Relaxed structures from a DFT study of the reaction GeH4(g) → GeH3* + H* (dissociative adsorption; GeH3 goes to the C atom and H to the Si atom) at the two atoms of one dimer (bare Si and bare C) on clean Si(001)-2×1

They can include metastable forms and reference structures, such as a clean host or a free molecule. Learned potentials proposed many of the starting structures, and made any amorphous part.

A slab (CGeH36Si111), relaxed in r2SCAN+rVV10 with the first 64 atoms held:
149
Lattice="15.3748 0 0 0 15.3748 0 0 0 25" pbc="T T F"
H 1.922 0.789 6
H 5.766 0.789 6
H 9.609 0.789 6
H 13.453 0.789 6
H 1.922 3.055 6
H 5.766 3.055 6
H 9.609 3.055 6
H 13.453 3.055 6
H 1.922 4.633 6
H 5.766 4.633 6
H 9.609 4.633 6
H 13.453 4.633 6
H 1.922 6.899 6
H 5.766 6.899 6
H 9.609 6.899 6
H 13.453 6.899 6
H 1.922 8.476 6
H 5.766 8.476 6
H 9.609 8.476 6
H 13.453 8.476 6
H 1.922 10.742 6
H 5.766 10.742 6
H 9.609 10.742 6
H 13.453 10.742 6
H 1.922 12.32 6
H 5.766 12.32 6
H 9.609 12.32 6
H 13.453 12.32 6
H 1.922 14.586 6
H 5.766 14.586 6
H 9.609 14.586 6
H 13.453 14.586 6
Si 1.922 1.922 6.968
Si 5.766 1.922 6.968
Si 9.609 1.922 6.968
Si 13.453 1.922 6.968
Si 1.922 5.766 6.968
Si 5.766 5.766 6.968
Si 9.609 5.766 6.968
Si 13.453 5.766 6.968
Si 1.922 9.609 6.968
Si 5.766 9.609 6.968
Si 9.609 9.609 6.968
Si 13.453 9.609 6.968
Si 1.922 13.453 6.968
Si 5.766 13.453 6.968
Si 9.609 13.453 6.968
Si 13.453 13.453 6.968
Si 0 1.922 8.327
Si 3.844 1.922 8.327
Si 7.687 1.922 8.327
Si 11.531 1.922 8.327
Si 0 5.766 8.327
Si 3.844 5.766 8.327
Si 7.687 5.766 8.327
Si 11.531 5.766 8.327
Si 0 9.609 8.327
Si 3.844 9.609 8.327
Si 7.687 9.609 8.327
Si 11.531 9.609 8.327
Si 0 13.453 8.327
Si 3.844 13.453 8.327
Si 7.687 13.453 8.327
Si 11.531 13.453 8.327
Si 3.904 0 9.686
Si 7.672 0 9.693
Si 11.589 0 9.688
Si 15.352 0 9.689
Si 3.862 3.846 9.692
Si 7.612 3.841 9.676
Si 11.559 3.84 9.676
Si 15.306 3.851 9.694
Si 3.916 7.687 9.683
Si 7.669 7.687 9.677
Si 11.596 7.687 9.672
Si 15.372 7.687 9.677
Si 3.864 11.529 9.691
Si 7.612 11.534 9.676
Si 11.56 11.535 9.676
Si 15.306 11.524 9.694
Si 1.947 0 10.944
Si 1.892 3.847 10.948
Si 9.581 3.794 10.897
Si 1.963 7.687 10.939
Si 9.64 7.688 10.92
Si 1.894 11.53 10.945
Si 9.581 11.582 10.897
Si 9.639 0 10.96
Si 5.792 0 11.148
Si 5.803 7.687 11.148
Si 13.49 7.687 11.116
Si 13.472 0 11.151
Si 5.74 3.853 11.159
Si 13.411 3.863 11.166
Si 5.741 11.522 11.158
Si 13.411 11.512 11.165
Si 9.59 5.713 12.184
Si 9.59 9.663 12.184
Si 1.917 1.922 12.271
Si 9.606 1.922 12.276
Si 1.922 5.769 12.27
Si 1.925 9.609 12.264
Si 1.917 13.453 12.271
Si 9.606 13.453 12.276
Si 5.763 1.924 12.559
Si 13.446 1.931 12.558
Si 5.781 5.78 12.578
Si 13.428 5.813 12.57
Si 5.781 9.595 12.577
Si 13.428 9.562 12.568
Si 13.445 13.444 12.558
Si 5.763 13.45 12.56
Si 3.729 1.82 13.807
Si 11.415 1.883 13.809
Si 0.101 2.031 13.807
Si 7.795 2.035 13.81
Si 7.854 5.648 13.794
Si 0.112 5.683 13.785
Si 3.736 5.89 13.816
Si 11.344 6.042 13.763
Si 11.344 9.334 13.762
Si 3.736 9.487 13.814
Si 0.117 9.69 13.774
Si 7.854 9.726 13.794
Si 0.1 13.339 13.807
Si 7.796 13.338 13.81
Si 11.414 13.493 13.809
Si 3.728 13.555 13.809
C 10.657 7.688 14.334
Si 8.854 7.687 14.417
Si 8.676 0 14.529
Si 2.85 3.859 14.531
Si 2.848 11.517 14.532
Si 0.979 15.373 14.543
Si 10.537 3.954 14.582
Si 10.536 11.422 14.582
Si 0.944 7.688 14.683
Si 10.896 0 15.224
Si 0.624 3.862 15.242
Si 0.619 11.505 15.241
Si 3.203 0 15.26
Si 8.311 3.849 15.273
Si 3.254 7.689 15.321
Si 8.311 11.525 15.273
H 13.248 8.009 15.969
H 0.321 7.709 16.386
Ge 14.252 7.718 17.068
H 14.105 6.328 17.655
H 14.344 8.819 18.105

A slab (CGeH36Si111), relaxed in r2SCAN+rVV10 with the first 64 atoms held:
149
Lattice="15.3748 0 0 0 15.3748 0 0 0 25" pbc="T T F"
H 1.922 0.789 6
H 5.766 0.789 6
H 9.609 0.789 6
H 13.453 0.789 6
H 1.922 3.055 6
H 5.766 3.055 6
H 9.609 3.055 6
H 13.453 3.055 6
H 1.922 4.633 6
H 5.766 4.633 6
H 9.609 4.633 6
H 13.453 4.633 6
H 1.922 6.899 6
H 5.766 6.899 6
H 9.609 6.899 6
H 13.453 6.899 6
H 1.922 8.476 6
H 5.766 8.476 6
H 9.609 8.476 6
H 13.453 8.476 6
H 1.922 10.742 6
H 5.766 10.742 6
H 9.609 10.742 6
H 13.453 10.742 6
H 1.922 12.32 6
H 5.766 12.32 6
H 9.609 12.32 6
H 13.453 12.32 6
H 1.922 14.586 6
H 5.766 14.586 6
H 9.609 14.586 6
H 13.453 14.586 6
Si 1.922 1.922 6.968
Si 5.766 1.922 6.968
Si 9.609 1.922 6.968
Si 13.453 1.922 6.968
Si 1.922 5.766 6.968
Si 5.766 5.766 6.968
Si 9.609 5.766 6.968
Si 13.453 5.766 6.968
Si 1.922 9.609 6.968
Si 5.766 9.609 6.968
Si 9.609 9.609 6.968
Si 13.453 9.609 6.968
Si 1.922 13.453 6.968
Si 5.766 13.453 6.968
Si 9.609 13.453 6.968
Si 13.453 13.453 6.968
Si 0 1.922 8.327
Si 3.844 1.922 8.327
Si 7.687 1.922 8.327
Si 11.531 1.922 8.327
Si 0 5.766 8.327
Si 3.844 5.766 8.327
Si 7.687 5.766 8.327
Si 11.531 5.766 8.327
Si 0 9.609 8.327
Si 3.844 9.609 8.327
Si 7.687 9.609 8.327
Si 11.531 9.609 8.327
Si 0 13.453 8.327
Si 3.844 13.453 8.327
Si 7.687 13.453 8.327
Si 11.531 13.453 8.327
Si 3.908 0 9.684
Si 7.672 0 9.69
Si 11.585 0 9.69
Si 15.349 0 9.69
Si 3.862 3.847 9.692
Si 7.613 3.841 9.675
Si 11.557 3.84 9.677
Si 15.3 3.85 9.693
Si 3.917 7.687 9.683
Si 7.678 7.687 9.68
Si 11.6 7.687 9.672
Si 15.372 7.687 9.679
Si 3.862 11.528 9.692
Si 7.614 11.534 9.674
Si 11.559 11.536 9.675
Si 15.301 11.525 9.693
Si 1.95 0 10.938
Si 1.887 3.847 10.944
Si 9.58 3.797 10.899
Si 1.963 7.687 10.942
Si 9.649 7.687 10.927
Si 1.888 11.527 10.944
Si 9.583 11.583 10.895
Si 9.634 0 10.962
Si 5.795 0 11.146
Si 5.806 7.687 11.143
Si 13.493 7.687 11.121
Si 13.468 0 11.153
Si 5.743 3.854 11.156
Si 13.408 3.861 11.168
Si 5.742 11.521 11.155
Si 13.409 11.513 11.167
Si 9.598 5.71 12.191
Si 9.604 9.669 12.181
Si 1.919 1.921 12.266
Si 9.601 1.924 12.275
Si 1.922 5.768 12.273
Si 1.924 9.606 12.274
Si 1.919 13.453 12.265
Si 9.6 13.452 12.276
Si 5.77 1.926 12.554
Si 13.44 1.929 12.562
Si 5.794 5.782 12.574
Si 13.421 5.81 12.573
Si 5.794 9.593 12.57
Si 13.422 9.564 12.572
Si 5.77 13.448 12.555
Si 13.44 13.445 12.562
Si 3.738 1.816 13.798
Si 11.403 1.888 13.808
Si 0.103 2.025 13.802
Si 7.795 2.044 13.813
Si 0.096 5.67 13.805
Si 7.866 5.659 13.788
Si 3.747 5.877 13.809
Si 11.348 6.054 13.781
Si 11.348 9.321 13.778
Si 3.749 9.498 13.81
Si 0.096 9.701 13.804
Si 7.87 9.716 13.769
Si 0.103 13.347 13.802
Si 7.794 13.327 13.815
Si 11.403 13.485 13.809
Si 3.737 13.559 13.798
C 10.679 7.688 14.362
Si 0.997 -0.001 14.536
Si 2.858 3.847 14.535
Si 0.996 7.686 14.546
Si 8.866 7.692 14.481
Si 2.859 11.527 14.535
Si 8.659 15.372 14.53
Si 10.538 3.97 14.594
Si 10.538 11.403 14.593
Si 10.876 -0.001 15.215
Si 0.631 3.846 15.248
Si 0.632 11.525 15.247
Si 3.223 0 15.259
Si 8.305 3.862 15.279
Si 3.218 7.687 15.271
Si 8.303 11.502 15.275
H 8.57 7.745 16.374
H 6.209 8.414 16.573
Ge 7.352 7.832 17.385
H 7.087 6.404 17.823
H 7.8 8.732 18.52

A slab (CGeH36Si111), relaxed in r2SCAN+rVV10 with the first 64 atoms held:
149
Lattice="15.3748 0 0 0 15.3748 0 0 0 25" pbc="T T F"
H 1.922 0.789 6
H 5.766 0.789 6
H 9.609 0.789 6
H 13.453 0.789 6
H 1.922 3.055 6
H 5.766 3.055 6
H 9.609 3.055 6
H 13.453 3.055 6
H 1.922 4.633 6
H 5.766 4.633 6
H 9.609 4.633 6
H 13.453 4.633 6
H 1.922 6.899 6
H 5.766 6.899 6
H 9.609 6.899 6
H 13.453 6.899 6
H 1.922 8.476 6
H 5.766 8.476 6
H 9.609 8.476 6
H 13.453 8.476 6
H 1.922 10.742 6
H 5.766 10.742 6
H 9.609 10.742 6
H 13.453 10.742 6
H 1.922 12.32 6
H 5.766 12.32 6
H 9.609 12.32 6
H 13.453 12.32 6
H 1.922 14.586 6
H 5.766 14.586 6
H 9.609 14.586 6
H 13.453 14.586 6
Si 1.922 1.922 6.968
Si 5.766 1.922 6.968
Si 9.609 1.922 6.968
Si 13.453 1.922 6.968
Si 1.922 5.766 6.968
Si 5.766 5.766 6.968
Si 9.609 5.766 6.968
Si 13.453 5.766 6.968
Si 1.922 9.609 6.968
Si 5.766 9.609 6.968
Si 9.609 9.609 6.968
Si 13.453 9.609 6.968
Si 1.922 13.453 6.968
Si 5.766 13.453 6.968
Si 9.609 13.453 6.968
Si 13.453 13.453 6.968
Si 0 1.922 8.327
Si 3.844 1.922 8.327
Si 7.687 1.922 8.327
Si 11.531 1.922 8.327
Si 0 5.766 8.327
Si 3.844 5.766 8.327
Si 7.687 5.766 8.327
Si 11.531 5.766 8.327
Si 0 9.609 8.327
Si 3.844 9.609 8.327
Si 7.687 9.609 8.327
Si 11.531 9.609 8.327
Si 0 13.453 8.327
Si 3.844 13.453 8.327
Si 7.687 13.453 8.327
Si 11.531 13.453 8.327
Si 3.907 0 9.684
Si 7.671 0 9.69
Si 11.585 0 9.689
Si 15.35 0 9.69
Si 3.862 3.847 9.692
Si 7.612 3.841 9.675
Si 11.557 3.84 9.677
Si 15.301 3.85 9.692
Si -0.001 7.687 9.678
Si 3.917 7.687 9.683
Si 7.678 7.687 9.681
Si 11.601 7.687 9.673
Si 3.862 11.528 9.692
Si 7.612 11.534 9.674
Si 11.558 11.535 9.676
Si 15.301 11.525 9.692
Si 1.949 0 10.938
Si 1.887 3.847 10.943
Si 9.579 3.795 10.898
Si 1.964 7.687 10.942
Si 9.651 7.688 10.928
Si 1.887 11.528 10.943
Si 9.58 11.58 10.896
Si 9.633 -0.001 10.961
Si 5.795 0 11.147
Si 5.806 7.687 11.144
Si 13.495 7.688 11.119
Si 13.468 0 11.152
Si 5.742 3.854 11.157
Si 13.409 3.863 11.166
Si 5.741 11.522 11.156
Si 13.409 11.512 11.166
Si 9.601 5.708 12.19
Si 9.603 9.668 12.188
Si 1.918 1.922 12.267
Si 9.601 1.922 12.275
Si 1.923 5.768 12.273
Si 1.924 9.607 12.273
Si 1.918 13.454 12.266
Si 9.601 13.451 12.274
Si 5.769 1.926 12.557
Si 13.442 1.93 12.558
Si 5.793 5.782 12.574
Si 13.425 5.812 12.572
Si 5.792 9.594 12.571
Si 13.425 9.563 12.571
Si 5.769 13.449 12.557
Si 13.441 13.444 12.559
Si 3.734 1.816 13.801
Si 11.407 1.891 13.804
Si 0.102 2.029 13.802
Si 7.795 2.044 13.815
Si 0.098 5.67 13.806
Si 7.866 5.657 13.783
Si 3.747 5.877 13.811
Si 11.353 6.06 13.779
Si 11.353 9.315 13.779
Si 3.748 9.499 13.81
Si 0.099 9.702 13.805
Si 7.866 9.721 13.778
Si 0.101 13.345 13.802
Si 7.796 13.326 13.814
Si 11.405 13.48 13.803
Si 3.734 13.561 13.801
C 10.688 7.688 14.375
Si 0.989 -0.001 14.536
Si 2.854 3.848 14.536
Si 1.001 7.686 14.548
Si 8.866 7.69 14.472
Si 2.856 11.528 14.536
Si 8.664 15.373 14.528
Si 10.548 3.975 14.591
Si 10.544 11.398 14.594
Si 10.882 -0.001 15.206
Si 3.214 0.001 15.262
Si 0.627 3.847 15.255
Si 8.314 3.865 15.273
Si 3.225 7.688 15.274
Si 0.628 11.525 15.251
Si 8.309 11.506 15.28
H 8.394 7.739 16.292
H 10.133 6.469 17.485
H 10.15 8.999 17.486
Ge 9.315 7.739 17.586
H 8.353 7.749 18.765

A slab (CGeH36Si111), relaxed in r2SCAN+rVV10 with the first 64 atoms held:
149
Lattice="15.3748 0 0 0 15.3748 0 0 0 25" pbc="T T F"
H 1.922 0.789 6
H 5.766 0.789 6
H 9.609 0.789 6
H 13.453 0.789 6
H 1.922 3.055 6
H 5.766 3.055 6
H 9.609 3.055 6
H 13.453 3.055 6
H 1.922 4.633 6
H 5.766 4.633 6
H 9.609 4.633 6
H 13.453 4.633 6
H 1.922 6.899 6
H 5.766 6.899 6
H 9.609 6.899 6
H 13.453 6.899 6
H 1.922 8.476 6
H 5.766 8.476 6
H 9.609 8.476 6
H 13.453 8.476 6
H 1.922 10.742 6
H 5.766 10.742 6
H 9.609 10.742 6
H 13.453 10.742 6
H 1.922 12.32 6
H 5.766 12.32 6
H 9.609 12.32 6
H 13.453 12.32 6
H 1.922 14.586 6
H 5.766 14.586 6
H 9.609 14.586 6
H 13.453 14.586 6
Si 1.922 1.922 6.968
Si 5.766 1.922 6.968
Si 9.609 1.922 6.968
Si 13.453 1.922 6.968
Si 1.922 5.766 6.968
Si 5.766 5.766 6.968
Si 9.609 5.766 6.968
Si 13.453 5.766 6.968
Si 1.922 9.609 6.968
Si 5.766 9.609 6.968
Si 9.609 9.609 6.968
Si 13.453 9.609 6.968
Si 1.922 13.453 6.968
Si 5.766 13.453 6.968
Si 9.609 13.453 6.968
Si 13.453 13.453 6.968
Si 0 1.922 8.327
Si 3.844 1.922 8.327
Si 7.687 1.922 8.327
Si 11.531 1.922 8.327
Si 0 5.766 8.327
Si 3.844 5.766 8.327
Si 7.687 5.766 8.327
Si 11.531 5.766 8.327
Si 0 9.609 8.327
Si 3.844 9.609 8.327
Si 7.687 9.609 8.327
Si 11.531 9.609 8.327
Si 0 13.453 8.327
Si 3.844 13.453 8.327
Si 7.687 13.453 8.327
Si 11.531 13.453 8.327
Si 7.623 7.687 9.644
Si 3.896 0 9.679
Si 7.656 0 9.683
Si 11.569 0 9.696
Si 15.338 0 9.697
Si 3.88 3.845 9.699
Si 7.653 3.842 9.694
Si 11.577 3.843 9.676
Si 15.317 3.85 9.687
Si 3.882 7.687 9.671
Si 11.58 7.687 9.675
Si 15.349 7.687 9.68
Si 3.88 11.53 9.699
Si 7.652 11.533 9.694
Si 11.576 11.532 9.676
Si 15.317 11.525 9.687
Si 1.943 0 10.94
Si 1.901 3.846 10.944
Si 9.628 3.826 10.94
Si 1.939 7.687 10.94
Si 9.578 7.687 10.865
Si 1.9 11.528 10.944
Si 9.628 11.549 10.941
Si 9.605 0 10.96
Si 5.778 0 11.137
Si 5.763 7.687 11.11
Si 13.474 7.687 11.132
Si 13.449 0 11.167
Si 5.772 3.845 11.166
Si 13.433 3.869 11.156
Si 5.772 11.529 11.166
Si 13.433 11.506 11.157
Si 9.621 5.78 12.183
Si 9.62 9.595 12.183
Si 1.928 1.921 12.268
Si 9.625 1.922 12.294
Si 1.917 5.768 12.271
Si 1.917 9.606 12.272
Si 1.928 13.453 12.268
Si 9.625 13.453 12.295
Si 5.766 5.799 12.546
Si 5.767 9.576 12.546
Si 5.781 1.911 12.567
Si 13.453 1.945 12.559
Si 13.413 5.804 12.576
Si 13.413 9.57 12.576
Si 13.453 13.43 12.56
Si 5.781 13.464 12.567
Si 7.839 5.841 13.736
Si 7.84 9.534 13.736
Si 3.743 1.81 13.805
Si 7.812 1.809 13.83
Si 0.111 2.035 13.802
Si 11.44 2.084 13.833
Si 0.092 5.668 13.802
Si 3.738 5.886 13.807
Si 11.32 5.979 13.759
Si 11.319 9.396 13.759
Si 3.739 9.49 13.806
Si 0.091 9.705 13.803
Si 0.111 13.338 13.803
Si 11.44 13.291 13.833
Si 3.743 13.566 13.805
Si 7.812 13.565 13.83
Si 0.982 -0.001 14.537
Si 2.868 3.847 14.532
Si 8.71 3.846 14.533
Si 0.993 7.687 14.543
Si 2.868 11.529 14.532
Si 8.709 11.529 14.533
Si 10.586 0 14.585
C 10.818 7.687 14.591
Si 8.865 7.687 14.843
Si 10.915 4.026 15.152
Si 10.913 11.35 15.152
Si 3.206 0.001 15.265
Si 8.359 0 15.271
Si 0.643 3.851 15.251
Si 3.217 7.688 15.279
Si 0.643 11.522 15.252
H 11.228 7.688 15.612
Ge 8.325 7.685 17.151
H 6.804 7.72 17.282
H 8.855 6.426 17.831
H 8.912 8.91 17.847

A slab (CGeH36Si111), relaxed in r2SCAN+rVV10 with the first 64 atoms held:
149
Lattice="15.3748 0 0 0 15.3748 0 0 0 25" pbc="T T F"
H 1.922 0.789 6
H 5.766 0.789 6
H 9.609 0.789 6
H 13.453 0.789 6
H 1.922 3.055 6
H 5.766 3.055 6
H 9.609 3.055 6
H 13.453 3.055 6
H 1.922 4.633 6
H 5.766 4.633 6
H 9.609 4.633 6
H 13.453 4.633 6
H 1.922 6.899 6
H 5.766 6.899 6
H 9.609 6.899 6
H 13.453 6.899 6
H 1.922 8.476 6
H 5.766 8.476 6
H 9.609 8.476 6
H 13.453 8.476 6
H 1.922 10.742 6
H 5.766 10.742 6
H 9.609 10.742 6
H 13.453 10.742 6
H 1.922 12.32 6
H 5.766 12.32 6
H 9.609 12.32 6
H 13.453 12.32 6
H 1.922 14.586 6
H 5.766 14.586 6
H 9.609 14.586 6
H 13.453 14.586 6
Si 1.922 1.922 6.968
Si 5.766 1.922 6.968
Si 9.609 1.922 6.968
Si 13.453 1.922 6.968
Si 1.922 5.766 6.968
Si 5.766 5.766 6.968
Si 9.609 5.766 6.968
Si 13.453 5.766 6.968
Si 1.922 9.609 6.968
Si 5.766 9.609 6.968
Si 9.609 9.609 6.968
Si 13.453 9.609 6.968
Si 1.922 13.453 6.968
Si 5.766 13.453 6.968
Si 9.609 13.453 6.968
Si 13.453 13.453 6.968
Si 0 1.922 8.327
Si 3.844 1.922 8.327
Si 7.687 1.922 8.327
Si 11.531 1.922 8.327
Si 0 5.766 8.327
Si 3.844 5.766 8.327
Si 7.687 5.766 8.327
Si 11.531 5.766 8.327
Si 0 9.609 8.327
Si 3.844 9.609 8.327
Si 7.687 9.609 8.327
Si 11.531 9.609 8.327
Si 0 13.453 8.327
Si 3.844 13.453 8.327
Si 7.687 13.453 8.327
Si 11.531 13.453 8.327
Si 7.623 7.687 9.644
Si 3.896 0 9.679
Si 7.656 0 9.683
Si 11.568 0 9.696
Si 15.338 0 9.697
Si 3.88 3.845 9.699
Si 7.652 3.842 9.694
Si 11.577 3.843 9.676
Si 15.317 3.85 9.687
Si 3.882 7.687 9.671
Si 11.58 7.687 9.675
Si 15.349 7.687 9.68
Si 3.88 11.53 9.699
Si 7.652 11.533 9.695
Si 11.577 11.532 9.676
Si 15.317 11.525 9.687
Si 1.943 0 10.94
Si 1.901 3.846 10.944
Si 9.628 3.826 10.94
Si 1.939 7.687 10.941
Si 9.578 7.687 10.865
Si 1.9 11.528 10.944
Si 9.628 11.549 10.94
Si 9.605 0 10.961
Si 5.778 0 11.137
Si 5.763 7.687 11.11
Si 13.474 7.687 11.133
Si 13.45 0 11.167
Si 5.772 3.846 11.166
Si 13.434 3.869 11.156
Si 5.772 11.529 11.167
Si 13.433 11.506 11.157
Si 9.621 5.78 12.183
Si 9.621 9.595 12.183
Si 1.928 1.921 12.269
Si 9.625 1.922 12.294
Si 1.917 5.768 12.272
Si 1.917 9.606 12.272
Si 1.928 13.453 12.269
Si 9.625 13.453 12.295
Si 5.766 5.799 12.547
Si 5.767 9.576 12.547
Si 5.781 1.911 12.567
Si 13.453 1.945 12.559
Si 13.414 5.804 12.576
Si 13.413 9.571 12.576
Si 13.453 13.43 12.56
Si 5.78 13.464 12.567
Si 7.839 5.841 13.737
Si 7.84 9.534 13.737
Si 3.743 1.811 13.805
Si 7.812 1.811 13.83
Si 0.111 2.035 13.802
Si 11.44 2.085 13.833
Si 0.092 5.668 13.803
Si 3.738 5.886 13.807
Si 11.32 5.978 13.759
Si 11.32 9.396 13.759
Si 3.739 9.491 13.806
Si 0.091 9.705 13.803
Si 0.111 13.337 13.803
Si 11.441 13.29 13.834
Si 3.742 13.566 13.806
Si 7.811 13.564 13.83
Si 0.982 -0.001 14.537
Si 2.868 3.848 14.533
Si 8.711 3.847 14.533
Si 0.993 7.687 14.543
Si 2.867 11.529 14.533
Si 8.71 11.529 14.533
Si 10.588 0 14.583
C 10.819 7.687 14.59
Si 8.866 7.687 14.844
Si 10.916 4.026 15.155
Si 10.914 11.349 15.153
Si 3.206 0.001 15.265
Si 8.361 0 15.266
Si 0.643 3.851 15.252
Si 3.216 7.689 15.279
Si 0.642 11.521 15.253
H 11.229 7.688 15.611
Ge 8.339 7.682 17.155
H 6.825 7.812 17.301
H 8.793 6.378 17.807
H 9.011 8.853 17.866

A slab (CGeH36Si111), relaxed in r2SCAN+rVV10 with the first 64 atoms held:
149
Lattice="15.3748 0 0 0 15.3748 0 0 0 25" pbc="T T F"
H 1.922 0.789 6
H 5.766 0.789 6
H 9.609 0.789 6
H 13.453 0.789 6
H 1.922 3.055 6
H 5.766 3.055 6
H 9.609 3.055 6
H 13.453 3.055 6
H 1.922 4.633 6
H 5.766 4.633 6
H 9.609 4.633 6
H 13.453 4.633 6
H 1.922 6.899 6
H 5.766 6.899 6
H 9.609 6.899 6
H 13.453 6.899 6
H 1.922 8.476 6
H 5.766 8.476 6
H 9.609 8.476 6
H 13.453 8.476 6
H 1.922 10.742 6
H 5.766 10.742 6
H 9.609 10.742 6
H 13.453 10.742 6
H 1.922 12.32 6
H 5.766 12.32 6
H 9.609 12.32 6
H 13.453 12.32 6
H 1.922 14.586 6
H 5.766 14.586 6
H 9.609 14.586 6
H 13.453 14.586 6
Si 1.922 1.922 6.968
Si 5.766 1.922 6.968
Si 9.609 1.922 6.968
Si 13.453 1.922 6.968
Si 1.922 5.766 6.968
Si 5.766 5.766 6.968
Si 9.609 5.766 6.968
Si 13.453 5.766 6.968
Si 1.922 9.609 6.968
Si 5.766 9.609 6.968
Si 9.609 9.609 6.968
Si 13.453 9.609 6.968
Si 1.922 13.453 6.968
Si 5.766 13.453 6.968
Si 9.609 13.453 6.968
Si 13.453 13.453 6.968
Si 0 1.922 8.327
Si 3.844 1.922 8.327
Si 7.687 1.922 8.327
Si 11.531 1.922 8.327
Si 0 5.766 8.327
Si 3.844 5.766 8.327
Si 7.687 5.766 8.327
Si 11.531 5.766 8.327
Si 0 9.609 8.327
Si 3.844 9.609 8.327
Si 7.687 9.609 8.327
Si 11.531 9.609 8.327
Si 0 13.453 8.327
Si 3.844 13.453 8.327
Si 7.687 13.453 8.327
Si 11.531 13.453 8.327
Si 3.907 0 9.684
Si 7.674 0 9.69
Si 11.588 0 9.686
Si 15.351 0 9.69
Si 3.868 3.847 9.694
Si 7.625 3.844 9.685
Si 11.557 3.842 9.679
Si 15.305 3.85 9.691
Si 3.907 7.687 9.682
Si 7.649 7.687 9.664
Si 11.6 7.687 9.666
Si 15.37 7.687 9.678
Si 3.868 11.527 9.694
Si 7.624 11.531 9.685
Si 11.558 11.533 9.679
Si 15.305 11.525 9.691
Si 1.95 0 10.941
Si 1.891 3.846 10.942
Si 9.592 3.82 10.925
Si 1.957 7.688 10.944
Si 9.626 7.687 10.881
Si 1.891 11.528 10.942
Si 9.593 11.556 10.925
Si 9.639 0 10.956
Si 5.794 0 11.146
Si 5.79 7.687 11.142
Si 13.49 7.688 11.116
Si 13.47 0 11.152
Si 5.749 3.857 11.164
Si 13.412 3.861 11.161
Si 5.748 11.518 11.163
Si 13.412 11.514 11.161
Si 9.568 5.76 12.184
Si 9.569 9.616 12.184
Si 1.918 1.923 12.268
Si 9.613 1.922 12.28
Si 1.919 5.766 12.274
Si 1.919 9.609 12.274
Si 1.918 13.452 12.267
Si 9.613 13.453 12.279
Si 5.765 1.923 12.559
Si 13.442 1.932 12.557
Si 5.792 5.79 12.578
Si 13.422 5.809 12.564
Si 5.792 9.586 12.577
Si 13.421 9.566 12.564
Si 13.442 13.443 12.558
Si 5.765 13.452 12.559
Si 11.326 6.036 13.732
Si 11.326 9.339 13.732
Si 3.731 1.817 13.806
Si 11.415 1.881 13.817
Si 0.1 2.033 13.801
Si 7.797 2.027 13.808
Si 0.093 5.668 13.805
Si 7.868 5.749 13.788
Si 3.742 5.88 13.811
Si 3.743 9.497 13.81
Si 7.868 9.626 13.786
Si 0.092 9.706 13.805
Si 0.101 13.34 13.801
Si 7.798 13.346 13.808
Si 11.415 13.494 13.816
Si 3.73 13.56 13.806
Si 0.974 -0.001 14.536
Si 8.689 -0.001 14.54
Si 2.85 3.851 14.537
Si 0.993 7.687 14.545
Si 2.85 11.526 14.537
Si 10.518 3.957 14.564
C 10.761 7.687 14.59
Si 10.516 11.417 14.564
Si 8.781 7.688 14.835
Si 10.907 0 15.233
Si 8.304 3.887 15.199
Si 8.303 11.486 15.201
Si 3.197 0.001 15.261
Si 0.622 3.848 15.259
Si 3.214 7.689 15.274
Si 0.622 11.525 15.259
H 11.176 7.688 15.607
Ge 8.38 7.702 17.176
H 6.878 7.78 17.423
H 8.926 6.435 17.83
H 9.053 8.907 17.83
